Relaxed structures: I222 Ag2BaSnS4(010) on Pmn21 Ag3PSe4(010)

1 cell of Ag2BaSnS4(010) on 1 of Ag3PSe4(010), with [100] along [001]; the film is strained by −0.4% and −1.5% in the plane and +1.2% along its normal. The learned potential PET-MAD placed the film on the substrate, for up to three pairs of terminations. DFT then relaxed up to 6 Å on each side of the interface, with the rest of the substrate held and the rest of the film rigid, and the same atoms of each slab alone.

The strained slab of I222 Ag2BaSnS4(010) alone (14 Ag, 7 Ba, 28 S and 7 Sn atoms), relaxed in r2SCAN+rVV10:
56
Lattice="6.8173 0 0 0 7.9721 0 0 0 38.4" pbc="T T F"
S 1.272 0.521 6.887
S 3.921 5.421 6.888
Sn 2.597 6.958 8.156
Ag 6.141 0.436 8.32
Ag 5.875 5.505 8.314
Ba 2.6 2.97 8.437
S 4.06 0.332 9.579
S 1.134 5.612 9.58
S 0.596 1.597 10.589
S 4.598 4.347 10.588
Ag 2.626 1.457 11.944
Ag 2.572 4.479 11.945
Ba 6.006 6.959 11.923
Sn 6.005 2.973 11.968
S 4.617 1.594 13.361
S 0.578 4.352 13.357
S 1.21 0.358 14.179
S 3.984 5.579 14.18
Ag 6.009 0.489 15.579
Ba 2.595 2.97 15.578
Ag 6.005 5.451 15.58
Sn 2.598 6.956 15.581
S 3.987 0.366 16.975
S 1.209 5.58 16.979
S 0.575 1.593 17.798
S 4.619 4.345 17.797
Ag 2.596 1.465 19.198
Sn 6.007 2.97 19.199
Ag 2.6 4.475 19.197
Ba 6.004 6.957 19.196
S 4.617 1.594 20.597
S 0.578 4.352 20.593
S 1.21 0.358 21.416
S 3.984 5.579 21.416
Ag 6.009 0.489 22.815
Ba 2.595 2.97 22.814
Ag 6.005 5.451 22.816
Sn 2.598 6.956 22.817
S 3.987 0.366 24.211
S 1.209 5.58 24.215
S 0.575 1.593 25.035
S 4.619 4.345 25.034
Sn 6.007 2.97 26.43
Ag 2.567 1.455 26.453
Ag 2.631 4.477 26.453
Ba 6.003 6.957 26.469
S 4.597 1.597 27.808
S 0.597 4.349 27.803
S 1.133 0.328 28.817
S 4.062 5.611 28.818
Ba 2.592 2.971 29.959
Ag 5.879 0.434 30.087
Ag 6.143 5.504 30.08
Sn 2.6 6.956 30.243
S 3.923 0.524 31.509
S 1.274 5.423 31.514
